Relaxed crystal structures

Mg6GeO8 (Fm-3m), relaxed in r2SCAN:
{"group": "Fm-3m", "cell": {"a": 8.386}, "sites": [["Mg", "24d", 0, 0.25, 0.25], ["Ge", "4a", 0, 0, 0], ["O", "8c", 0.25, 0.25, 0.25], ["O", "24e", 0.2274, 0, 0]]}
